Relaxed crystal structures

Er2NiGe6 (Amm2), relaxed in r2SCAN:
{"group": "Amm2", "cell": {"a": 4.003, "b": 3.955, "c": 21.252}, "sites": [["Ge", "2b", 0.5, 0, 0.288], ["Ge", "2b", 0.5, 0, 0.7146], ["Er", "2a", 0, 0, 0.1725], ["Er", "2a", 0, 0, 0.8382], ["Ge", "2a", 0, 0, 0.452], ["Ge", "2b", 0.5, 0, 0.9523], ["Ge", "2a", 0, 0, 0.5681], ["Ge", "2b", 0.5, 0, 0.0692], ["Ni", "2b", 0.5, 0, 0.3951]]}

Er2PdGe6 (Amm2), relaxed in r2SCAN:
{"group": "Amm2", "cell": {"a": 4.042, "b": 3.986, "c": 21.809}, "sites": [["Ge", "2b", 0.5, 0, 0.282], ["Ge", "2b", 0.5, 0, 0.7111], ["Er", "2a", 0, 0, 0.1722], ["Er", "2a", 0, 0, 0.8341], ["Ge", "2a", 0, 0, 0.458], ["Ge", "2b", 0.5, 0, 0.9591], ["Ge", "2a", 0, 0, 0.5712], ["Ge", "2b", 0.5, 0, 0.0726], ["Pd", "2b", 0.5, 0, 0.3922]]}

Er2PdSn6 (Cmmm), relaxed in r2SCAN:
{"group": "Cmmm", "cell": {"a": 4.345, "b": 22.957, "c": 4.437}, "sites": [["Er", "4i", 0, 0.1784, 0], ["Pd", "2c", 0.5, 0, 0.5], ["Sn", "4i", 0, 0.4273, 0], ["Sn", "4j", 0, 0.0747, 0.5], ["Sn", "4j", 0, 0.2936, 0.5]]}

Er2Pd6B (Fm-3m), relaxed in r2SCAN:
{"group": "Fm-3m", "cell": {"a": 8.301}, "sites": [["Er", "8c", 0.25, 0.25, 0.25], ["B", "4a", 0, 0, 0], ["Pd", "24e", 0.2562, 0, 0]]}

LiEr2Pd6 (Fm-3m), relaxed in r2SCAN:
{"group": "Fm-3m", "cell": {"a": 8.38}, "sites": [["Er", "8c", 0.25, 0.25, 0.25], ["Li", "4a", 0, 0, 0], ["Pd", "24e", 0.2663, 0, 0]]}

Er2LuHg6 (P-3m1), relaxed in r2SCAN:
{"group": "P-3m1", "cell": {"a": 4.781, "c": 10.632}, "sites": [["Lu", "1a", 0, 0, 0], ["Er", "2c", 0, 0, 0.3335], ["Hg", "2d", "1/3", "2/3", 0.4713], ["Hg", "2d", "1/3", "2/3", 0.1841], ["Hg", "2d", "1/3", "2/3", 0.8631]]}

CaEr2Hg6 (P6/mmm), relaxed in r2SCAN:
{"group": "P6/mmm", "cell": {"a": 8.448, "c": 3.433}, "sites": [["Ca", "1a", 0, 0, 0], ["Er", "2c", "1/3", "2/3", 0], ["Hg", "6k", 0.3342, 0, 0.5]]}

CaEr2Hg6 (P6/mmm), relaxed in PBEsol:
{"group": "P6/mmm", "cell": {"a": 8.39, "c": 3.379}, "sites": [["Ca", "1a", 0, 0, 0], ["Er", "2c", "1/3", "2/3", 0], ["Hg", "6k", 0.334, 0, 0.5]]}

NaEr2Hg6 (P6/mmm), relaxed in r2SCAN:
{"group": "P6/mmm", "cell": {"a": 8.479, "c": 3.35}, "sites": [["Na", "1a", 0, 0, 0], ["Er", "2c", "1/3", "2/3", 0], ["Hg", "6k", 0.3325, 0, 0.5]]}

CaEr2Hg6 (R-3m), relaxed in r2SCAN:
{"group": "R-3m", "cell": {"a": 8.387, "c": 10.501}, "sites": [["Ca", "3a", 0, 0, 0], ["Er", "6c", 0, 0, 0.3336], ["Hg", "18g", 0.3331, 0, 0.5]]}
